Relaxed structures: amorphous SiO2/HfO2 with an oxide layer of 50% B and 50% W

Each slab has the added oxide between SiO2 below and HfO2 above. Learned potentials melted, quenched and relaxed it. DFT then relaxed only its middle, for up to 12 steps.

A slab (B4Hf24O114Si24W4), relaxed in r2SCAN:
170
Lattice="10.5 0 0 0 10.5 0 0 0 30" pbc="T T F"
O 10.41 6.859 5.449
O 7.79 6.24 5.458
O 4.939 6.402 5.51
O 6.233 4.165 5.684
O 9.533 4.225 5.789
O 2.525 7.428 5.833
O 0.733 9.463 5.82
O 2.498 0.951 5.998
Si 6.339 5.727 6.014
Si 9.263 5.832 6.041
O 10.414 1.648 6.105
O 7.831 2.153 6.08
O 5.089 1.95 6.242
Si 0.988 7.881 6.169
Si 1.001 0.464 6.446
Si 9.294 2.764 6.514
Si 6.422 2.822 6.551
Si 3.802 6.824 6.625
Si 3.625 1.691 6.91
O 2.949 3.075 7.397
O 6.349 5.993 7.62
O 4.55 7.909 7.59
O 3.467 5.588 7.659
O 9.305 6.053 7.665
O 0.857 7.606 7.771
O 1.061 4.887 8.008
O 0.977 0.293 8.052
O 3.947 0.714 8.143
O 9.174 3.035 8.138
O 6.599 3.22 8.138
O 7.126 8.416 8.095
Si 2.572 4.368 8.271
Si 5.906 7.375 8.325
Si 0.24 6.236 8.401
O 9.079 9.995 8.784
O 6.504 0.295 8.888
Si 7.905 3.385 9.115
Si 7.565 9.588 9.114
Si 4.985 0.679 9.372
Si 0.107 10.416 9.358
O 8.216 4.871 9.609
O 2.87 4.279 9.822
O 4.935 2.209 9.85
O 5.743 7.071 9.884
O 10.431 6.296 9.99
O 0.828 9.216 10.218
O 0.258 1.177 10.448
O 7.374 2.749 10.537
O 7.269 9.05 10.627
Si 9.103 5.628 10.711
O 4.576 10.338 10.73
Si 5.828 2.739 11.081
Si 6.752 7.543 11.06
O 8.15 6.786 11.255
Si 3.23 3.978 11.354
O 2.447 2.516 11.584
O 4.859 3.951 11.595
Si 1.087 1.635 11.79
Si 0.851 8.968 11.817
O 9.529 4.644 11.882
O 5.828 1.633 12.249
O 2.696 5.212 12.247
O 9.805 8.951 12.233
Si 4.98 0.262 12.282
O 1.5 -0.001 12.449
O 5.874 7.235 12.361
O 1.707 7.729 12.382
O 0.273 2.324 12.952
O 5.869 9.745 13.08
O 3.665 0.502 13.205
Si 1.993 6.297 13.235
B 2.459 0.15 13.629
B 8.319 1.449 13.588
O 8.174 2.678 13.598
O 8.536 0.201 13.712
Hf 9.898 4.045 13.719
Si 9.205 9.174 13.724
O 0.687 5.59 13.83
Hf 6.08 8.07 14.07
O 8.019 8.191 14.076
O 3.005 6.682 14.467
O 10.468 9.139 14.665
O 2.067 0.051 14.886
O 8.553 4.843 15.103
O 5.936 6.453 15.293
O 4.681 9.058 15.463
O 10.423 3.305 15.776
B 2.812 6.969 15.809
O 2.016 8.039 16.186
O 10.103 0.696 16.342
W 0.828 9.896 16.276
O 5.284 1.084 16.446
O 7.311 9.916 16.5
W 9.27 4.303 16.689
O 0.007 5.682 16.826
O 5.928 4.335 16.868
O 3.228 6.2 16.872
W 5.506 9.748 16.884
O 8.032 2.748 17.015
W 6.256 6.131 17.03
O 10.332 8.667 17.177
O 7.959 6.086 17.316
Hf 8.389 0.783 17.509
O 5.905 7.942 17.498
Hf 5.593 2.522 17.734
O 3.78 3.307 17.828
Hf 0.987 7.103 17.782
O 1.777 10.361 17.767
O 4.644 9.942 18.497
O 9.227 4.305 18.643
O 6.781 1.067 18.743
Hf 3.513 5.019 18.683
O 5.421 5.807 18.832
O 9.147 10.249 18.927
O 1.659 5.594 18.994
O 1.996 8.137 19.343
O 10.032 7.208 19.484
O 4.817 2.056 19.773
Hf 2.014 10.144 19.838
O 2.489 1.593 19.959
B 3.488 2.503 20.044
Hf 8.956 5.51 20.129
Hf 5.506 0.207 20.221
O 7.569 7.226 20.195
Hf 8.972 8.85 20.228
O 3.43 3.83 20.42
O 3.714 6.359 20.656
Hf 5.825 6.38 20.732
Hf 1.755 6.621 20.749
O 0.309 9.591 20.849
O 7.151 9.734 20.836
O 7.097 4.816 20.854
O 3.765 9.8 20.854
O 0.216 5.22 21.022
O 1.958 2.892 22.468
O 5.456 2.89 22.468
O 8.957 2.891 22.47
O 1.955 8.141 22.47
O 5.457 8.141 22.472
O 8.957 8.141 22.472
O 1.958 0.166 22.664
O 5.459 0.166 22.664
O 8.956 0.165 22.669
O 1.96 5.417 22.662
O 5.456 5.416 22.665
O 8.957 5.414 22.668
Hf 0.208 4.303 22.953
Hf 3.708 4.302 22.953
Hf 7.206 4.303 22.953
Hf 0.207 9.552 22.956
Hf 3.707 9.553 22.953
Hf 7.207 9.552 22.958
Hf 1.958 1.639 24.051
Hf 5.458 1.637 24.052
Hf 8.957 1.637 24.053
Hf 1.959 6.886 24.052
Hf 5.457 6.887 24.054
Hf 8.958 6.887 24.054
O 0.208 2.929 24.422
O 3.707 2.93 24.425
O 7.203 2.929 24.424
O 0.207 8.177 24.426
O 3.703 8.18 24.423
O 7.207 8.179 24.429
O 0.208 0.489 24.479
O 3.709 0.49 24.478
O 7.206 0.49 24.483
O 0.21 5.737 24.477
O 3.708 5.739 24.48
O 7.206 5.74 24.478

A slab (B4Hf24O114Si24W4), relaxed in r2SCAN:
170
Lattice="10.5 0 0 0 10.5 0 0 0 30" pbc="T T F"
O 7.074 5.351 5.403
O 8.519 3.264 5.474
O 4.987 6.878 5.563
O 9.658 9.838 5.595
O 0.181 1.954 5.742
O 5.812 2.971 5.841
O 0.359 4.674 5.755
O 2.232 6.563 5.833
O 10.15 7.222 5.766
O 7.643 7.976 5.844
O 3.707 4.437 5.878
Si 7.146 3.866 6.072
Si 6.57 6.749 6.053
Si 9.993 3.36 6.166
Si 3.713 6.039 6.226
Si 0.732 6.16 6.334
Si 9.18 8.419 6.27
Si 0.029 0.477 6.394
O 3.584 1.677 6.486
Si 4.358 3.107 6.575
O 1.559 10.446 6.602
Si 2.772 0.63 7.445
O 6.54 6.491 7.642
O 7.267 3.893 7.696
O 9.779 0.637 7.839
O 9.819 3.483 7.777
O 3.912 6.239 7.83
O 9.44 8.628 7.889
O 0.684 6.24 7.964
O 3.672 9.899 8.046
O 4.418 3.445 8.145
O 2.139 1.494 8.673
Si 8.556 4.02 8.651
Si 5.299 6.483 8.654
Si 9.726 9.904 8.915
O 8.817 5.601 8.974
Si 10.296 6.207 9.317
O 5.249 7.963 9.262
Si 4.239 9.216 9.381
Si 4.396 3.972 9.675
O 5.463 5.233 9.699
O 0.598 10.132 9.778
O 8.467 10.038 9.922
Si 1.391 1.038 10.037
O 8.442 3.141 10.009
O 10.3 7.628 10.148
O 2.938 8.686 10.169
O 3.073 4.653 10.34
O 5.084 10.268 10.272
O 0.405 5.142 10.374
O 0.334 2.133 10.547
O 4.529 2.711 10.706
O 2.591 0.889 11.113
Si 9.409 2.564 11.191
Si 8.361 10.196 11.543
Si 2.935 8.294 11.733
Si 3.719 1.827 11.825
Si 10.43 7.951 11.767
O 8.729 1.254 11.886
Si 3.078 5.197 11.87
O 3.312 6.761 11.886
Si 5.322 10.105 11.877
Si 0.181 5.051 11.992
O 6.889 9.812 12.114
O 1.405 8.476 12.235
O 9.387 9.113 12.182
O 9.71 3.769 12.261
O 10.085 6.504 12.44
O 4.2 9.054 12.441
O 4.915 1.012 12.55
O 1.677 4.812 12.563
O 4.356 4.654 12.729
O 2.842 2.409 13.07
B 4.701 4.378 14.003
B 2.987 2.734 14.378
O 5.815 4.962 14.567
O 0.342 5.431 14.738
O 4.007 3.534 14.808
O 2.129 2.28 15.351
O 8.074 5.762 15.642
W 9.875 5.567 16.134
O 9.382 3.546 16.223
W 6.246 5.551 16.273
O 6.036 7.356 16.312
O 9.932 7.395 16.615
O 0.383 1.066 16.799
O 8.136 1.117 16.866
O 4.631 5.264 17.058
O 3.392 0.622 17.183
W 2.136 1.878 17.185
W 9.427 2.141 17.33
B 5.83 8.386 17.261
O 0.466 5.166 17.517
O 7.035 4.524 17.55
O 4.579 8.766 17.567
O 3.139 3.262 17.742
B 10.289 8.158 17.689
O 0.827 9.02 17.718
O 6.952 8.888 17.819
O 0.718 2.787 18.345
O 9.58 8.107 18.917
O 8.692 2.848 18.951
Hf 3.992 4.79 18.973
Hf 3.998 10.044 18.972
O 5.795 0.718 19.18
O 2.077 0.795 19.19
O 2.287 6.004 19.211
O 5.775 5.999 19.319
O 9.249 0.312 19.381
Hf 0.717 4.573 19.463
O 9.225 5.409 19.532
Hf 7.351 9.83 19.479
Hf 7.346 4.512 19.625
Hf 0.582 9.714 19.599
O 5.377 3.51 19.756
O 2.603 8.891 19.936
O 2.636 3.722 20.202
O 5.333 8.97 20.166
Hf 9.289 7.051 20.744
Hf 5.787 1.879 20.836
Hf 9.164 1.875 20.806
O 7.687 8.311 20.758
Hf 2.037 1.974 20.878
O 0.237 3.118 20.907
Hf 2.186 7.163 20.865
Hf 5.844 7.214 20.882
O 7.511 3.107 21.1
O 0.402 8.332 21.052
O 3.925 1.012 21.217
O 0.463 0.61 21.322
O 7.415 0.581 21.29
O 0.579 5.841 21.267
O 7.454 5.86 21.317
O 3.997 6.24 21.3
O 2.213 1.828 22.973
O 5.718 1.825 22.972
O 9.216 1.828 22.976
O 2.213 7.079 22.974
O 5.718 7.075 22.97
O 9.219 7.076 22.97
O 2.217 4.549 23.169
O 5.716 4.548 23.163
O 9.217 4.548 23.171
O 2.216 9.801 23.172
O 5.717 9.797 23.166
O 9.216 9.799 23.166
Hf 0.465 0.415 23.458
Hf 3.967 0.413 23.455
Hf 7.467 0.415 23.457
Hf 0.467 5.664 23.458
Hf 3.967 5.663 23.454
Hf 7.467 5.662 23.452
Hf 2.216 3.077 24.558
Hf 5.716 3.077 24.555
Hf 9.216 3.077 24.562
Hf 2.215 8.327 24.559
Hf 5.717 8.325 24.555
Hf 9.216 8.326 24.556
O 0.466 1.782 24.933
O 3.966 1.78 24.927
O 7.467 1.782 24.932
O 0.464 7.032 24.933
O 3.968 7.03 24.928
O 7.467 7.031 24.925
O 0.467 4.225 24.985
O 3.967 4.222 24.981
O 7.463 4.225 24.983
O 0.463 9.475 24.984
O 3.967 9.472 24.982
O 7.465 9.473 24.983

A slab (B4Hf24O114Si24W4), relaxed in r2SCAN:
170
Lattice="10.5 0 0 0 10.5 0 0 0 30" pbc="T T F"
O 1.726 0.815 5.394
O 8.563 4.352 5.447
O 8.873 7.211 5.527
O 9.904 9.843 5.515
O 4.494 1.259 5.593
O 7.326 1.817 5.718
O 9.898 2.016 5.752
O 2.766 3.223 5.775
O 5.592 3.574 5.999
Si 0.227 0.651 6.056
Si 2.967 1.622 6.086
Si 8.563 2.838 6.133
Si 8.208 5.837 6.103
O 6.58 5.995 6.056
Si 5.797 2.002 6.261
O 1.761 5.754 6.28
Si 9.53 8.482 6.343
Si 2.728 4.519 6.729
Si 5.654 4.928 6.864
O 0.451 7.987 6.897
O 4.114 5.325 6.99
Si 1.43 6.865 7.431
O 8.553 8.902 7.556
O 0.432 0.506 7.672
O 2.876 1.287 7.68
O 8.455 3.114 7.747
O 8.64 5.703 7.674
O 5.712 1.647 7.832
O 2.188 3.916 8.144
O 2.737 7.598 8.061
O 6.353 4.644 8.311
Si 7.969 4.474 8.521
Si 1.719 0.686 8.655
O 0.811 6.047 8.683
O 6.681 10.021 8.974
Si 8.082 9.222 9.053
Si 5.931 0.923 9.234
O 2.016 9.774 9.307
Si 1.607 4.807 9.354
Si 2.615 8.321 9.507
O 1.723 1.734 9.88
O 7.838 7.833 9.914
O 9.102 10.071 10.038
O 4.598 0.586 10.102
O 8.354 4.366 10.051
O 4.103 8.277 10.091
O 6.809 1.914 10.158
O 0.528 4.108 10.306
O 2.775 5.368 10.361
O 1.647 7.663 10.654
Si 7.407 7.343 11.403
Si 1.638 1.575 11.492
Si 2.268 6.428 11.52
O 5.845 7.041 11.487
Si 9.368 0.089 11.572
Si 4.561 7.978 11.614
Si 4.425 0.419 11.725
O 0.171 0.992 11.69
Si 8.299 4.454 11.661
Si 6.895 1.937 11.783
Si 0.642 4.169 11.929
O 8.156 6.025 11.943
O 2.876 0.71 12.063
O 8.109 0.93 12.153
O 7.145 3.473 12.223
O 1.663 2.981 12.311
O 4.79 9.432 12.267
O 5.488 1.437 12.407
O 9.635 3.962 12.431
O 1.202 5.618 12.424
O 3.462 7.066 12.394
O 7.684 8.449 12.552
O 9.786 9.419 12.644
B 8.878 8.597 13.187
O 9.178 7.874 14.329
O 5.313 8.858 15.538
O 4.221 3.85 15.64
O 8.478 9.827 15.936
O 3.257 6.605 15.953
W 9.097 7.976 16.158
O 2.651 9.093 16.341
O 7.463 7.081 16.365
O 0.32 8.764 16.515
W 4.233 8.13 16.616
O 9.929 6.431 16.705
W 3.671 4.956 16.792
O 5.343 6.334 17.025
O 1.878 4.628 17.075
B 6.735 6.166 17.131
B 1.547 8.647 17.095
B 8.399 10.105 17.275
O 8.312 0.804 17.866
O 7.342 5.223 17.86
O 8.521 8.836 17.951
O 3.25 1.451 18.125
Hf 0.315 5.369 18.129
O 1.805 8.081 18.31
O 4.534 8.692 18.312
O 4.174 4.382 18.456
O 9.738 3.972 18.934
O 9.525 6.615 19.526
Hf 8.098 4.957 19.732
O 1.466 5.838 19.684
O 1.682 10.375 19.699
Hf 8.143 1.16 19.804
W 2.83 1.399 19.761
O 1.746 3.012 19.788
O 7.207 3.054 19.827
O 6.947 10.006 19.828
O 6.936 6.752 19.893
Hf 3.134 8.544 19.904
O 3.884 6.622 20.022
O 9.469 10.077 19.98
Hf 8.347 8.33 20.052
Hf 3.159 4.708 20.202
O 4.053 0.009 20.377
O 4.146 2.572 20.561
O 9.623 1.68 21.164
Hf 0.381 3.173 21.349
Hf 0.337 6.5 21.288
Hf 5.556 6.644 21.329
Hf 0.423 10.1 21.311
Hf 5.894 3.199 21.371
O 9.703 4.827 21.438
Hf 5.742 9.98 21.392
O 9.758 8.219 21.546
O 1.769 8.373 21.544
O 4.526 8.387 21.527
O 4.611 4.824 21.58
O 7.067 4.885 21.715
O 1.7 1.341 21.803
O 6.773 1.322 21.752
O 7.06 8.39 21.827
O 1.814 4.806 21.866
O 0.619 3.1 23.443
O 5.868 3.101 23.449
O 0.617 6.602 23.445
O 5.866 6.603 23.45
O 0.616 10.1 23.444
O 5.865 10.101 23.45
O 3.147 3.101 23.643
O 8.396 3.102 23.646
O 3.145 6.601 23.643
O 8.393 6.604 23.647
O 3.144 10.102 23.644
O 8.393 10.102 23.647
Hf 2.033 1.352 23.927
Hf 7.282 1.353 23.935
Hf 2.034 4.85 23.928
Hf 7.284 4.852 23.933
Hf 2.032 8.351 23.928
Hf 7.28 8.353 23.936
Hf 4.619 3.1 25.033
Hf 9.871 3.101 25.031
Hf 4.617 6.6 25.034
Hf 9.87 6.602 25.031
Hf 4.616 10.101 25.034
Hf 9.869 10.101 25.031
O 0.664 1.352 25.399
O 5.913 1.351 25.406
O 0.665 4.849 25.399
O 5.914 4.851 25.404
O 0.664 8.352 25.402
O 5.912 8.351 25.409
O 3.472 1.352 25.456
O 8.724 1.353 25.46
O 3.473 4.851 25.457
O 8.725 4.854 25.459
O 3.471 8.351 25.456
O 8.725 8.354 25.46

A slab (B4Hf24O114Si24W4), relaxed in r2SCAN:
170
Lattice="10.5 0 0 0 10.5 0 0 0 30" pbc="T T F"
O 9.453 1.031 5.488
O 2.692 1.472 5.501
O 0.976 9.902 5.48
O 3.265 4.152 5.723
O 4.354 6.725 5.747
O 9.105 8.671 5.687
O 3.424 9.337 5.673
O 8.498 3.562 5.87
Si 9.963 10.041 6
O 0.69 3.065 6.119
Si 2.359 10.477 6.096
O 5.934 4.643 6.158
O 8.193 6.123 6.214
Si 9.647 2.476 6.283
Si 2.338 2.895 6.251
Si 4.397 5.188 6.361
Si 4.208 8.184 6.494
Si 7.524 4.675 6.598
Si 8.807 7.499 6.82
O 5.645 8.907 6.772
O 9.979 10.101 7.622
O 2.252 0.192 7.728
O 10.143 7.243 7.683
O 9.347 2.107 7.846
O 2.799 2.696 7.807
O 3.351 7.867 7.847
O 3.961 5.355 7.93
O 7.769 8.031 7.927
O 7.481 0.161 7.974
Si 6.704 9.219 7.957
O 7.533 4.379 8.185
Si 9.003 0.622 8.403
Si 2.952 1.328 8.672
Si 3.072 6.487 8.682
O 1.5 6.109 8.815
O 4.458 0.77 8.936
Si 0.035 6.702 9.13
O 5.969 9.317 9.399
O 9.575 5.475 9.579
Si 8.14 4.716 9.653
O 9.136 10.462 9.885
Si 5.527 0.245 10.031
O 2.138 1.58 10.03
O 10.444 7.981 10.141
O 3.622 6.696 10.199
O 7.079 5.734 10.34
O 6.614 1.392 10.379
O 8.296 3.354 10.517
Si 9.332 9.045 10.7
O 7.953 8.208 10.838
Si 7.426 2.331 11.439
Si 7.145 6.945 11.405
O 0.034 1.493 11.537
Si 1.565 1.921 11.495
O 4.901 10.318 11.474
Si 4.161 6.71 11.715
O 4.173 2.325 11.813
O 5.643 7.382 11.805
O 1.646 3.432 12.048
O 4.437 5.162 12.184
O 9.689 9.582 12.165
O 6.487 3.285 12.367
O 8.221 1.366 12.467
Si 9.68 0.645 12.616
O 2.258 0.888 12.594
O 7.967 6.34 12.703
O 3.105 7.427 12.71
W 4.093 0.765 12.853
W 4.838 3.682 13.215
B 1.777 3.597 13.434
O 3.851 9.672 13.755
O 3.1 3.628 13.89
Si 2.859 8.389 14.025
O 10.301 0.634 14.085
O 4.99 1.723 14.072
O 1.326 8.892 14.191
O 0.818 3.687 14.329
W 8.304 6.571 14.518
O 5.452 4.417 14.685
O 8.961 8.117 14.697
Si 0.73 10.191 15.058
O 6.718 6.613 15.244
O 3.425 7.711 15.35
O 9.338 5.323 15.417
O 2.094 0.445 15.46
O 1.873 5.765 16.076
B 8.895 4.159 16.169
O 7.584 3.988 16.261
O 10.327 9.907 16.346
Hf 1.295 3.919 16.358
B 2.764 1.069 16.505
Si 2.869 6.884 16.638
O 2.422 2.384 16.695
O 9.859 3.333 16.655
Hf 6 5.086 16.682
O 3.691 0.392 17.216
O 4.798 3.399 17.229
O 4.197 6.086 17.201
O 7.598 9.053 17.677
O 6.706 6.775 17.786
O 2.27 7.836 17.785
B 6.651 8.139 17.926
Hf 9.351 10.125 18.051
O 8.487 1.444 18.411
O 1.081 4.294 18.442
O 5.38 8.468 18.525
O 5.928 1.476 18.62
O 0.477 1.045 18.73
O 8.806 4.607 18.723
O 6.067 4.675 18.75
Hf 9.823 2.963 18.94
O 10.258 8.464 18.903
Hf 4.648 10.356 18.922
W 4.866 3.033 18.989
Hf 4.846 6.458 19.227
O 3.535 1.833 19.545
O 3.714 4.404 19.633
Hf 1.7 8.22 19.693
O 2.942 9.837 19.809
O 3.051 6.73 20.041
O 8.443 10.001 20.122
Hf 1.73 1.022 20.228
Hf 7.355 1.214 20.201
Hf 1.827 4.928 20.188
Hf 7.573 4.797 20.251
O 8.431 6.544 20.502
O 8.582 2.892 20.57
O 0.908 3.003 20.648
O 5.974 3.03 20.613
Hf 9.2 8.237 20.626
O 5.785 10.375 20.635
O 0.642 6.617 20.691
O 5.928 6.263 20.773
O 0.653 9.834 20.821
O 2.013 1.248 22.377
O 7.263 1.248 22.378
O 2.013 4.742 22.375
O 7.262 4.744 22.379
O 2.011 8.247 22.372
O 7.26 8.245 22.377
O 4.735 1.243 22.566
O 9.985 1.251 22.573
O 4.734 4.74 22.571
O 9.983 4.746 22.57
O 4.733 8.242 22.569
O 9.983 8.247 22.572
Hf 0.602 2.999 22.861
Hf 5.852 2.992 22.859
Hf 0.597 6.496 22.856
Hf 5.848 6.492 22.86
Hf 0.599 9.998 22.858
Hf 5.85 9.993 22.859
Hf 3.267 1.242 23.96
Hf 8.515 1.247 23.963
Hf 3.264 4.74 23.96
Hf 8.515 4.744 23.963
Hf 3.261 8.241 23.957
Hf 8.512 8.245 23.962
O 1.971 2.996 24.336
O 7.221 2.996 24.336
O 1.967 6.497 24.327
O 7.217 6.499 24.335
O 1.969 9.993 24.331
O 7.218 9.996 24.334
O 4.414 2.989 24.385
O 9.664 2.998 24.389
O 4.408 6.49 24.384
O 9.659 6.494 24.385
O 4.411 9.992 24.381
O 9.66 9.997 24.384

A slab (B4Hf24O114Si24W4), relaxed in r2SCAN:
170
Lattice="10.5 0 0 0 10.5 0 0 0 30" pbc="T T F"
O 9.097 1.572 5.346
O 8.231 4.339 5.435
O 7.171 6.848 5.436
O 8.261 9.441 5.492
O 0.413 10.182 5.735
Si 9.341 0.075 5.997
Si 8.939 3.014 6.138
O 5.529 4.785 6.106
Si 7.1 5.345 6.117
Si 7.196 8.347 6.124
O 5.653 8.899 6.142
O 3.192 10.084 6.087
O 5.599 0.946 6.32
O 10.487 3.394 6.649
O 2.897 3.779 6.559
Si 4.717 10.113 6.707
Si 1.708 10.411 6.719
O 1.726 1.472 7.158
O 7.702 2.66 7.162
Si 1.526 3.075 7.223
Si 4.393 4.19 7.165
Si 6.295 1.896 7.459
O 9.164 0.213 7.615
O 7.541 5.536 7.676
O 7.702 8.119 7.653
O 5.116 2.912 7.861
O 1.435 9.415 7.975
O 4.487 10.1 8.316
O 4.138 5.215 8.398
O 1.423 6.348 8.588
Si 7.386 6.855 8.62
O 6.744 0.899 8.65
O 1.603 3.578 8.756
Si 8.28 0.438 8.935
Si 1.586 8.003 8.898
O 5.848 6.997 9.119
Si 1.125 4.955 9.513
O 9.106 1.776 9.594
O 3.014 8.335 9.638
Si 4.982 5.683 9.714
Si 3.849 9.757 9.742
O 0.27 8.088 9.812
O 10.129 4.354 9.917
O 8.293 6.71 9.951
O 2.814 0.406 10.224
O 5.832 4.364 10.215
O 7.813 10.047 10.221
Si 9.985 2.804 10.516
O 5.128 9.808 10.718
O 1.012 2.263 10.77
O 1.871 5.183 10.931
O 0.28 10.368 10.921
O 4.068 6.079 10.989
Si 6.498 0.111 11.104
O 6.363 1.749 11.109
Si 1.558 0.823 11.158
Si 0.13 8.816 11.224
Si 6.167 3.345 11.453
Si 8.341 7.037 11.537
B 2.948 5.633 11.653
O 9.152 8.477 11.785
O 9.494 2.858 12.062
O 7.461 3.99 12.13
O 6.872 7.425 12.106
O 1.06 8.166 12.365
O 4.997 3.433 12.569
O 9.186 6.15 12.571
O 6.743 10.08 12.613
O 1.933 0.577 12.706
B 8.547 3.504 12.815
O 2.88 5.635 13.027
O 4.177 1.037 13.193
Si 6.746 8.59 13.233
B 3.1 0.196 13.299
Si 4.229 2.571 13.675
Hf 10.262 7.513 13.703
O 2.773 3.238 13.854
O 3.212 9.537 13.98
O 5.424 8.222 14.078
O 8.67 3.552 14.154
O 8.039 8.571 14.238
O 8.839 0.767 14.623
W 2.096 4.843 14.626
O 0.973 6.294 14.649
O 10.326 9.057 14.907
Si 8.878 9.745 15.127
O 4.836 2.563 15.184
O 0.77 3.795 15.22
Hf 9.711 2.394 15.376
W 4.345 8.963 15.424
O 0.768 1.047 15.922
O 5.326 10.222 15.963
O 3.09 5.21 16.071
B 4.172 2.238 16.331
O 2.699 9.318 16.391
O 3.218 1.358 16.594
O 4.645 7.528 16.572
O 8.319 9.693 16.622
W 1.693 0.165 17.163
O 9.339 2.799 17.254
O 9.435 7.023 17.314
O 4.542 3.031 17.423
O 0.391 9.611 17.705
Hf 3.685 6.358 17.838
O 1.938 7.079 18.149
Hf 8.933 8.81 18.239
O 1.128 1.501 18.618
Hf 0.074 6.227 18.581
O 1.184 4.372 18.694
O 6.481 4.29 18.774
O 7.144 8.043 18.81
O 6.048 1.459 18.851
Hf 10.184 2.961 18.989
O 2.757 10.066 19.013
W 5.199 3.026 19.102
O 3.97 4.862 19.225
O 9.309 4.945 19.533
O 4.059 7.618 19.518
O 8.742 10.406 19.528
O 10.427 7.9 19.623
Hf 1.938 8.226 20.021
O 3.632 2.533 20.129
O 8.626 2.628 20.247
Hf 5.915 7.988 20.215
Hf 7.416 0.946 20.347
Hf 2.18 0.993 20.289
Hf 2.344 4.399 20.352
Hf 7.606 4.512 20.427
O 1.548 6.222 20.737
O 1.062 2.79 20.833
O 6.176 2.945 20.89
O 6.423 6.166 20.896
O 1.181 9.859 20.943
O 6.153 9.867 20.894
O 2.317 1.028 22.509
O 7.569 1.035 22.516
O 2.319 4.532 22.51
O 7.569 4.526 22.515
O 2.319 8.03 22.514
O 7.568 8.03 22.515
O 5.041 1.031 22.705
O 10.29 1.029 22.704
O 5.041 4.529 22.708
O 10.291 4.531 22.707
O 5.042 8.029 22.709
O 10.29 8.03 22.708
Hf 0.906 2.78 22.991
Hf 6.159 2.78 23.001
Hf 0.907 6.281 22.996
Hf 6.156 6.279 22.998
Hf 0.906 9.78 22.995
Hf 6.156 9.781 22.996
Hf 3.57 1.028 24.094
Hf 8.822 1.03 24.099
Hf 3.569 4.528 24.097
Hf 8.822 4.529 24.1
Hf 3.571 8.028 24.098
Hf 8.821 8.029 24.099
O 2.276 2.781 24.464
O 4.717 2.777 24.523
O 7.526 2.783 24.478
O 9.97 2.779 24.52
O 2.276 6.28 24.471
O 4.717 6.278 24.523
O 7.526 6.281 24.471
O 9.968 6.28 24.522
O 2.276 9.784 24.469
O 4.716 9.779 24.52
O 7.526 9.783 24.469
O 9.968 9.78 24.522
